Relaxed structures: P4/nmm SrTiN2(001) on P-4m2 AlGaAs2(001) [zincblende (100)]

2 cells of SrTiN2(001) on 2 of AlGaAs2(001), with [1-10] along [110]; the film is strained by +3.1% and +3.1% in the plane and −2.0% along its normal. The learned potential PET-MAD placed the film on the substrate, for up to three pairs of terminations. DFT then relaxed up to 6 Å on each side of the interface, with the rest of the substrate held and the rest of the film rigid, and the same atoms of each slab alone.

The interface (8 Al, 16 As, 8 Ga, 24 N, 12 Sr and 12 Ti atoms), relaxed in r2SCAN+rVV10:
80
Lattice="3.9959 3.9959 0 -3.9959 3.9959 0 0 0 56" pbc="T T F"
Ga 0 0 6.53
As -0.003 2.283 6.579
As 0 5.709 6.582
Al -1.999 5.991 8.074
Al 1.997 5.99 8.076
As -2.003 3.994 9.512
As 2.004 3.992 9.511
Ga 0 0 10.925
Ga 0 3.996 10.925
As 0 1.998 12.346
As 0 5.994 12.346
Al -1.998 1.998 13.761
Al 1.998 1.998 13.761
As -1.998 3.996 15.176
As 1.998 3.996 15.176
Ga 0 0 16.597
Ga 0 3.996 16.597
As 0 1.998 18.018
As 0 5.994 18.018
Al -1.998 1.998 19.433
Al 1.998 1.998 19.433
As -1.998 3.996 20.848
As 1.998 3.996 20.848
Ga -3.996 3.995 22.263
Ga 0 3.995 22.261
As -0.001 1.998 23.674
As -0.001 5.992 23.674
Al 1.998 1.997 25.082
Al 1.997 5.992 25.082
As -2.218 3.995 26.547
As 2.215 3.995 26.549
Ga -0.002 3.991 27.409
Sr -2.005 5.981 29.215
Sr 1.992 5.988 29.214
N -0.005 3.988 29.333
N 0.001 7.98 29.531
Ti -0.003 3.986 31.232
Ti -0.004 7.982 31.261
N -0.004 2.026 31.86
N -1.972 3.987 31.895
N 1.964 3.987 31.892
N -0.004 5.948 31.867
Ti -2.001 5.984 32.506
Ti 1.993 5.985 32.506
N -2.002 5.984 34.315
N 1.994 5.984 34.315
Sr -0.004 3.986 34.384
Sr -0.004 7.982 34.384
N -0.004 3.987 36.944
Sr -2.003 5.985 36.874
Sr 1.993 5.985 36.874
N -0.003 7.983 36.944
Ti -0.004 3.987 38.759
Ti -0.004 7.982 38.759
N -0.005 1.989 39.403
N -2.002 3.987 39.399
N 1.994 3.987 39.399
N -0.004 5.985 39.403
Ti -2.002 5.985 40.042
Ti 1.994 5.985 40.042
Sr -0.004 3.986 41.925
N -2.002 5.984 41.856
N 1.994 5.984 41.856
Sr -0.004 7.982 41.925
Sr -2.003 5.985 44.415
Sr 1.993 5.985 44.415
N -0.004 3.987 44.485
N -0.003 7.983 44.485
Ti -0.003 3.988 46.3
Ti -0.003 7.984 46.3
N -0.005 1.992 46.937
N -2.004 3.989 46.936
N 1.992 3.989 46.936
N -0.005 5.988 46.937
Ti -2 5.986 47.571
Ti 1.996 5.986 47.571
N -2.001 5.982 49.374
N 1.995 5.982 49.374
Sr 0.005 3.99 49.476
Sr 0.004 7.986 49.476

The strained slab of P4/nmm SrTiN2(001) alone (24 N, 12 Sr and 12 Ti atoms), relaxed in r2SCAN+rVV10:
48
Lattice="3.9959 3.9959 0 -3.9959 3.9959 0 0 0 33.6" pbc="T T F"
Sr -1.994 1.994 6.749
Sr -1.994 5.992 6.749
N -0.003 3.985 6.825
N -0.005 7.981 6.825
Ti -0.003 3.986 8.62
Ti -0.003 7.982 8.62
N -0.005 1.988 9.263
N -2.002 3.985 9.263
N 1.994 3.985 9.264
N -0.005 5.984 9.263
Ti -2.002 5.983 9.909
Ti 1.994 5.983 9.909
N -2.002 5.982 11.715
N 1.994 5.982 11.715
Sr -0.005 3.984 11.785
Sr -0.005 7.98 11.785
N -0.004 3.985 14.345
Sr -2.003 5.983 14.275
Sr 1.992 5.983 14.275
N -0.004 7.981 14.345
Ti -0.005 3.985 16.16
Ti -0.005 7.981 16.16
N -0.005 1.987 16.803
N -2.002 3.985 16.8
N 1.994 3.985 16.8
N -0.005 5.983 16.803
Ti -2.003 5.983 17.442
Ti 1.993 5.983 17.442
Sr -0.005 3.984 19.326
N -2.002 5.982 19.256
N 1.994 5.982 19.256
Sr -0.005 7.98 19.326
Sr -2.003 5.983 21.816
Sr 1.992 5.983 21.816
N -0.004 3.985 21.886
N -0.004 7.981 21.886
Ti -0.004 3.986 23.701
Ti -0.004 7.982 23.701
N -0.006 1.99 24.337
N -2.005 3.987 24.336
N 1.991 3.987 24.336
N -0.006 5.986 24.337
Ti -2 5.984 24.972
Ti 1.995 5.984 24.972
N -2.001 5.98 26.775
N 1.995 5.98 26.775
Sr 0.004 3.988 26.877
Sr 0.004 7.984 26.877
